Relaxed crystal structures

InBO3 (P-62c), relaxed in r2SCAN:
{"group": "P-62c", "cell": {"a": 4.884, "c": 10.896}, "sites": [["In", "4f", "1/3", "2/3", 0.1133], ["B", "2a", 0, 0, 0], ["B", "2d", "2/3", "1/3", 0.25], ["O", "6g", 0.2815, 0, 0], ["O", "6h", 0.4173, 0.3909, 0.25]]}

InBO3 (P63/m), relaxed in r2SCAN:
{"group": "P6_3/m", "cell": {"a": 4.783, "c": 10.758}, "sites": [["In", "2b", 0, 0, 0], ["In", "2c", "1/3", "2/3", 0.25], ["B", "4f", "2/3", "1/3", 0.1184], ["O", "12i", 0.3824, 0.3397, 0.1206]]}

InBO3 (P6322), relaxed in r2SCAN:
{"group": "P6_322", "cell": {"a": 4.799, "c": 5.333}, "sites": [["In", "2c", "1/3", "2/3", 0.25], ["B", "2a", 0, 0, 0], ["O", "6g", 0.2868, 0, 0]]}

InBO3 (P-62c), relaxed in r2SCAN:
{"group": "P-62c", "cell": {"a": 4.731, "c": 5.577}, "sites": [["In", "2c", "1/3", "2/3", 0.25], ["B", "2a", 0, 0, 0], ["O", "6g", 0.2904, 0, 0]]}

InBO3 (R3), relaxed in r2SCAN:
{"group": "R3", "cell": {"a": 4.814, "c": 118.669}, "sites": [["In", "3a", 0, 0, 0], ["In", "3a", 0, 0, 0.3559], ["In", "3a", 0, 0, 0.0457], ["In", "3a", 0, 0, 0.4023], ["In", "3a", 0, 0, 0.0917], ["In", "3a", 0, 0, 0.4472], ["In", "3a", 0, 0, 0.8026], ["In", "3a", 0, 0, 0.1578], ["In", "3a", 0, 0, 0.5131], ["In", "3a", 0, 0, 0.8683], ["In", "3a", 0, 0, 0.2236], ["In", "3a", 0, 0, 0.5789], ["In", "3a", 0, 0, 0.9341], ["In", "3a", 0, 0, 0.2894], ["In", "3a", 0, 0, 0.6447], ["B", "3a", 0, 0, 0.6772], ["B", "3a", 0, 0, 0.7007], ["B", "3a", 0, 0, 0.724], ["B", "3a", 0, 0, 0.7473], ["B", "3a", 0, 0, 0.77], ["B", "3a", 0, 0, 0.1249], ["B", "3a", 0, 0, 0.4802], ["B", "3a", 0, 0, 0.8354], ["B", "3a", 0, 0, 0.1907], ["B", "3a", 0, 0, 0.546], ["B", "3a", 0, 0, 0.9012], ["B", "3a", 0, 0, 0.2565], ["B", "3a", 0, 0, 0.6118], ["B", "3a", 0, 0, 0.967], ["B", "3a", 0, 0, 0.3223], ["O", "9b", 0.2899, 0.0078, 0.6774], ["O", "9b", 0.2861, -0.0012, 0.7008], ["O", "9b", 0.2864, -0.0006, 0.724], ["O", "9b", 0.2892, 0.0055, 0.7473], ["O", "9b", 0.7124, -0.0035, 0.7697], ["O", "9b", 0.2856, -0.0001, 0.1249], ["O", "9b", 0.7145, 0, 0.4802], ["O", "9b", 0.2856, 0, 0.8354], ["O", "9b", 0.7145, 0, 0.1907], ["O", "9b", 0.2856, 0, 0.546], ["O", "9b", 0.7145, 0, 0.9012], ["O", "9b", 0.2856, 0, 0.2565], ["O", "9b", 0.7145, 0, 0.6118], ["O", "9b", 0.2856, 0.0001, 0.967], ["O", "9b", 0.7146, 0.0005, 0.3223]]}

InBO3 (R32), relaxed in r2SCAN:
{"group": "R32", "cell": {"a": 4.754, "c": 8.221}, "sites": [["In", "3a", 0, 0, 0], ["B", "3b", 0, 0, 0.5], ["O", "9e", 0.2888, 0, 0.5]]}
